Relaxed structures from a DFT study of these cases:
- Mg on Ni's site in NiSi (Pnma)
- Mg on Si's site in NiSi (Pnma)

They can include metastable forms and reference structures, such as a clean host or a free molecule. Learned potentials proposed many of the starting structures, and made any amorphous part.

A periodic cell (MgNi95Si96), relaxed in r2SCAN:
192
Lattice="-10.2237 10.0283 0 10.2237 10.0283 0 0 -10.0283 -11.1466" pbc="T T T"
Si 0.9 -5.849 -10.676
Si -4.199 -2.507 -10.683
Si 0.911 -2.507 -10.694
Si -9.307 0.833 -10.684
Si -4.202 0.835 -10.686
Si 0.9 0.835 -10.676
Si 6.038 0.838 -10.666
Si -4.185 4.176 -10.666
Si 0.916 4.181 -10.684
Si 6.022 4.179 -10.686
Si 0.911 7.521 -10.685
Si 6.074 -2.507 -10.563
Ni -2.597 -4.18 -10.093
Ni 2.474 -4.18 -10.051
Ni -7.707 -0.835 -10.096
Ni -2.597 -0.834 -10.093
Ni 2.474 -0.835 -10.051
Ni 7.64 -0.817 -10.088
Ni -7.706 2.505 -10.095
Ni -2.59 2.496 -10.092
Ni 2.517 2.509 -10.095
Ni 7.634 2.519 -10.092
Ni -2.584 5.831 -10.088
Ni 2.517 5.849 -10.096
Ni -0.038 -7.523 -9.412
Ni -0.043 -4.173 -9.408
Ni -5.151 -0.834 -9.415
Ni -0.043 -0.841 -9.408
Ni 5.066 -0.818 -9.36
Ni -5.151 2.501 -9.416
Ni -0.038 2.509 -9.412
Ni 5.072 2.513 -9.416
Ni -5.157 5.832 -9.36
Ni 5.073 5.848 -9.415
Ni -0.041 5.85 -9.415
Ni -0.041 9.192 -9.415
Si -1.639 -5.847 -8.824
Si -1.644 -2.507 -8.824
Si 3.456 -2.507 -8.794
Si -6.758 0.836 -8.829
Si -1.639 0.833 -8.824
Si 3.468 0.846 -8.812
Si 8.583 0.844 -8.82
Si -6.756 4.168 -8.812
Si -1.64 4.17 -8.82
Si 3.466 4.178 -8.829
Si -1.644 7.521 -8.826
Si 3.472 7.521 -8.828
Si 1.626 -4.178 -7.866
Si -3.47 -0.836 -7.896
Si 1.626 -0.836 -7.866
Si -8.58 2.508 -7.902
Si -3.469 2.508 -7.902
Si 1.644 2.506 -7.902
Si 6.754 2.506 -7.902
Si -3.461 5.847 -7.882
Si 6.753 5.85 -7.896
Si 1.641 5.851 -7.898
Si -3.461 9.195 -7.882
Si 1.641 9.191 -7.898
Ni 0.04 -5.861 -7.306
Ni 0.035 -2.507 -7.302
Ni -5.071 0.844 -7.326
Ni 0.04 0.847 -7.306
Ni 5.15 0.842 -7.296
Ni -5.074 4.172 -7.296
Ni 0.039 4.178 -7.313
Ni 5.153 4.17 -7.326
Ni -5.072 7.521 -7.297
Ni 0.039 7.521 -7.308
Ni 5.148 7.521 -7.304
Ni 0.039 10.865 -7.313
Ni -2.515 -2.507 -6.627
Ni 2.595 -2.507 -6.608
Ni -2.51 0.841 -6.634
Ni 2.594 0.839 -6.621
Ni -7.63 4.175 -6.621
Ni -2.517 4.175 -6.625
Ni 2.59 4.169 -6.637
Ni 7.714 4.173 -6.634
Ni -2.515 7.521 -6.623
Ni 2.596 7.521 -6.628
Ni -2.517 10.868 -6.625
Ni 2.59 10.873 -6.637
Si 4.2 5.833 -6.055
Si 4.2 9.209 -6.055
Si -0.902 -4.184 -6.047
Si -0.902 -0.83 -6.047
Si 4.2 -0.833 -6.032
Si -6.028 2.504 -6.039
Si -0.917 2.511 -6.039
Si 4.196 2.51 -6.039
Si -6.024 5.847 -6.032
Si -0.917 5.849 -6.04
Si -0.917 9.193 -6.04
Si -0.917 12.531 -6.039
Si 0.915 -2.507 -5.104
Si 0.917 0.839 -5.106
Si -4.196 0.852 -5.137
Si -4.202 4.177 -5.105
Si 0.896 4.167 -5.126
Si 6.028 4.162 -5.137
Si -4.198 7.521 -5.105
Si 0.916 7.521 -5.116
Si 6.031 7.521 -5.111
Si -4.202 10.866 -5.105
Si 0.896 10.875 -5.126
Si 0.917 14.204 -5.106
Ni 2.492 5.788 -4.562
Ni 2.492 9.254 -4.562
Ni -2.58 -0.82 -4.549
Ni 2.519 -0.832 -4.516
Ni -2.596 2.521 -4.522
Ni 2.518 2.513 -4.515
Ni -7.705 5.846 -4.516
Ni -2.597 5.85 -4.52
Ni 7.644 5.835 -4.549
Ni -2.597 9.193 -4.52
Ni -2.596 12.521 -4.522
Ni 2.518 12.53 -4.515
Ni 5.085 5.827 -3.88
Ni 5.085 9.215 -3.88
Ni -0.033 -0.837 -3.841
Ni -5.153 2.496 -3.838
Ni -0.036 2.516 -3.841
Ni 5.07 2.518 -3.838
Ni -5.152 5.852 -3.836
Ni -0.045 5.854 -3.844
Ni -5.152 9.191 -3.836
Ni -0.045 9.188 -3.844
Ni -0.036 12.526 -3.841
Ni -0.033 15.88 -3.841
Si 3.316 7.521 -3.42
Si 3.473 0.839 -3.251
Si -1.606 0.869 -3.269
Si -6.751 4.175 -3.251
Si -1.644 7.521 -3.25
Si 8.573 7.521 -3.266
Si -1.606 14.173 -3.269
Si -1.642 4.186 -3.248
Si 3.475 4.183 -3.237
Si -6.756 7.521 -3.248
Si -1.642 10.857 -3.248
Si 3.475 10.859 -3.237
Si 6.891 5.7 -2.387
Si 6.891 9.342 -2.387
Si -3.489 2.51 -2.322
Si 1.64 2.507 -2.325
Si -3.471 5.848 -2.321
Si 1.647 5.839 -2.332
Si -8.58 9.194 -2.319
Si -3.471 9.194 -2.321
Si 1.647 9.204 -2.332
Si -3.489 12.533 -2.322
Si 1.64 12.535 -2.325
Si 1.644 15.876 -2.319
Mg 5.225 7.521 -1.885
Ni 0.053 0.838 -1.731
Ni -5.076 4.18 -1.732
Ni 0.038 4.19 -1.734
Ni 5.155 4.25 -1.719
Ni -5.073 7.521 -1.733
Ni 0.042 7.521 -1.734
Ni 5.155 10.793 -1.719
Ni -5.076 10.862 -1.732
Ni 0.038 10.852 -1.734
Ni 0.053 14.205 -1.731
Ni 0.031 17.55 -1.736
Ni -2.519 4.172 -1.053
Ni -7.632 7.521 -1.052
Ni -2.518 7.521 -1.054
Ni 2.618 7.521 -1.087
Ni 7.682 7.521 -1.09
Ni -7.622 10.874 -1.054
Ni -2.519 10.871 -1.053
Ni 2.601 14.197 -1.054
Ni 2.577 4.163 -1.041
Ni 2.577 10.88 -1.041
Ni 7.733 10.926 -1.031
Ni -2.49 14.145 -1.031
Si -0.893 2.52 -0.457
Si -6.028 5.852 -0.465
Si -0.921 5.853 -0.464
Si -6.028 9.19 -0.465
Si -0.921 9.19 -0.464
Si 9.305 9.194 -0.469
Si -0.893 12.522 -0.457
Si 4.207 12.516 -0.473
Si -6.017 12.555 -0.473
Si -0.919 15.877 -0.469
Si 4.141 5.785 -0.342
Si 4.141 9.258 -0.342

A periodic cell (MgNi96Si95), relaxed in r2SCAN:
192
Lattice="-10.2237 10.0283 0 10.2237 10.0283 0 0 -10.0283 -11.1466" pbc="T T T"
Si 0.907 -5.851 -10.677
Si -4.199 -2.507 -10.672
Si 0.922 -2.507 -10.689
Si 6.029 -2.507 -10.713
Si -9.311 0.831 -10.675
Si -4.192 0.837 -10.677
Si 0.907 0.837 -10.677
Si 6.02 0.842 -10.682
Si -4.203 4.172 -10.682
Si 0.913 4.184 -10.675
Si 6.032 4.177 -10.677
Si 0.904 7.521 -10.706
Ni -2.596 -4.174 -10.089
Ni 2.523 -4.178 -10.103
Ni -7.711 -0.842 -10.097
Ni -2.596 -0.841 -10.089
Ni 2.523 -0.836 -10.103
Ni 7.624 -0.838 -10.099
Ni -7.715 2.505 -10.088
Ni -2.594 2.508 -10.091
Ni 2.509 2.509 -10.088
Ni 7.629 2.506 -10.091
Ni -2.599 5.853 -10.099
Ni 2.512 5.856 -10.097
Ni -0.042 -7.524 -9.411
Ni -0.037 -4.176 -9.417
Ni -5.15 -0.828 -9.415
Ni -0.037 -0.838 -9.417
Ni 5.076 -0.843 -9.426
Ni -5.153 2.505 -9.407
Ni -0.042 2.51 -9.411
Ni 5.071 2.509 -9.407
Ni 5.073 5.842 -9.415
Ni -5.148 5.857 -9.426
Ni -0.042 5.86 -9.418
Ni -0.042 9.183 -9.418
Si -1.646 -5.844 -8.825
Si -1.629 -2.507 -8.83
Si 3.476 -2.507 -8.833
Si -6.76 0.833 -8.827
Si -1.646 0.829 -8.825
Si 3.475 0.833 -8.83
Si 8.583 0.831 -8.828
Si -6.749 4.181 -8.83
Si -1.641 4.183 -8.828
Si 3.463 4.181 -8.827
Si -1.646 7.521 -8.824
Si 3.465 7.521 -8.831
Si 1.649 -4.179 -7.906
Si -3.491 -0.864 -7.862
Si 1.649 -0.835 -7.906
Si -8.583 2.505 -7.896
Si -3.466 2.507 -7.9
Si 1.641 2.509 -7.896
Si 6.758 2.507 -7.9
Si -3.472 5.851 -7.901
Si 1.641 5.856 -7.898
Si 6.732 5.878 -7.862
Si -3.472 9.192 -7.901
Si 1.641 9.187 -7.898
Ni 0.046 -5.853 -7.317
Ni 0.067 -2.507 -7.314
Ni 0.046 0.839 -7.317
Ni 5.152 0.836 -7.308
Ni -5.075 0.854 -7.324
Ni -5.071 4.178 -7.308
Ni 0.038 4.186 -7.309
Ni 5.149 4.16 -7.324
Ni -5.072 7.521 -7.308
Ni 0.037 7.521 -7.306
Ni 5.116 7.521 -7.335
Ni 0.038 10.857 -7.309
Ni -2.444 -2.507 -6.673
Ni 2.602 -2.507 -6.633
Ni -2.507 0.837 -6.64
Ni 2.598 0.832 -6.633
Ni -7.625 4.182 -6.633
Ni -2.519 4.178 -6.629
Ni 2.594 4.183 -6.63
Ni 7.717 4.177 -6.64
Ni -2.519 7.521 -6.628
Ni 2.6 7.521 -6.624
Ni -2.519 10.864 -6.629
Ni 2.594 10.86 -6.63
Si -0.897 -4.178 -6.05
Si -0.897 -0.836 -6.05
Si 4.202 -0.834 -6.038
Si -6.03 2.509 -6.04
Si -0.909 2.51 -6.043
Si 4.194 2.505 -6.04
Si -6.022 5.848 -6.038
Si 4.199 5.833 -6.032
Si -0.917 5.852 -6.036
Si -0.917 9.191 -6.036
Si 4.199 9.209 -6.032
Si -0.909 12.532 -6.043
Si 0.931 -2.507 -5.107
Si -4.195 0.816 -5.14
Si 0.911 0.834 -5.12
Si -4.197 4.165 -5.106
Si 0.915 4.178 -5.114
Si 6.029 4.198 -5.14
Si -4.197 7.521 -5.109
Si 0.921 7.521 -5.106
Si -4.197 10.878 -5.106
Si 0.915 10.864 -5.114
Si 0.911 14.208 -5.12
Mg 6.031 7.521 -4.918
Ni 2.524 -0.83 -4.52
Ni -2.52 -0.708 -4.513
Ni -2.591 2.498 -4.522
Ni 2.509 2.485 -4.525
Ni 7.704 5.722 -4.513
Ni -7.7 5.844 -4.52
Ni -2.597 5.845 -4.519
Ni 2.5 5.834 -4.514
Ni -2.597 9.197 -4.519
Ni 2.5 9.208 -4.514
Ni -2.591 12.544 -4.522
Ni 2.509 12.558 -4.525
Ni -0.018 -0.832 -3.846
Ni -5.149 2.48 -3.845
Ni -0.035 2.513 -3.841
Ni 5.075 2.534 -3.845
Ni 4.977 5.658 -3.774
Ni -5.148 5.846 -3.841
Ni -0.042 5.848 -3.839
Ni -5.148 9.197 -3.841
Ni -0.042 9.194 -3.839
Ni 4.977 9.385 -3.774
Ni -0.035 12.53 -3.841
Ni -0.018 15.875 -3.846
Si -1.641 4.174 -3.251
Si -6.746 7.521 -3.251
Si -1.643 7.521 -3.252
Si 3.502 7.521 -3.291
Si 8.555 7.521 -3.341
Si -1.641 10.868 -3.251
Si 3.479 0.838 -3.246
Si -1.615 0.868 -3.215
Si 3.412 4.125 -3.215
Si -6.745 4.176 -3.246
Si 3.412 10.918 -3.215
Si -1.615 14.174 -3.215
Si 6.736 5.827 -2.372
Si 6.736 9.216 -2.372
Si -3.465 2.505 -2.32
Si 1.633 2.495 -2.312
Si -3.472 5.848 -2.322
Si 1.641 5.854 -2.321
Si -8.581 9.184 -2.324
Si -3.472 9.195 -2.322
Si 1.641 9.188 -2.321
Si -3.465 12.538 -2.32
Si 1.633 12.547 -2.312
Si 1.642 15.887 -2.324
Ni 5.158 7.521 -1.774
Ni 0.011 17.55 -1.761
Ni 0.051 0.834 -1.72
Ni 5.139 4.136 -1.705
Ni -5.071 4.17 -1.731
Ni 0.036 4.179 -1.728
Ni -5.068 7.521 -1.73
Ni 0.037 7.521 -1.733
Ni -5.071 10.872 -1.731
Ni 0.036 10.864 -1.728
Ni 5.139 10.906 -1.705
Ni 0.051 14.208 -1.72
Ni -2.517 4.182 -1.053
Ni -7.625 7.521 -1.056
Ni -2.522 7.521 -1.053
Ni 2.603 7.521 -1.066
Ni 7.693 7.521 -1.098
Ni -2.517 10.861 -1.053
Ni 2.584 4.173 -1.04
Ni -7.63 10.851 -1.049
Ni 2.584 10.869 -1.04
Ni 7.708 10.857 -1.045
Ni -2.516 14.213 -1.045
Ni 2.594 14.219 -1.049
Si -0.917 2.506 -0.459
Si -6.021 5.848 -0.461
Si 4.201 5.847 -0.485
Si -0.917 5.853 -0.461
Si -6.021 9.194 -0.461
Si -0.917 9.19 -0.461
Si 4.201 9.195 -0.485
Si 9.3 9.181 -0.474
Si -0.917 12.536 -0.459
Si -0.924 15.89 -0.474
Si -6.035 12.52 -0.443
Si 4.189 12.551 -0.443
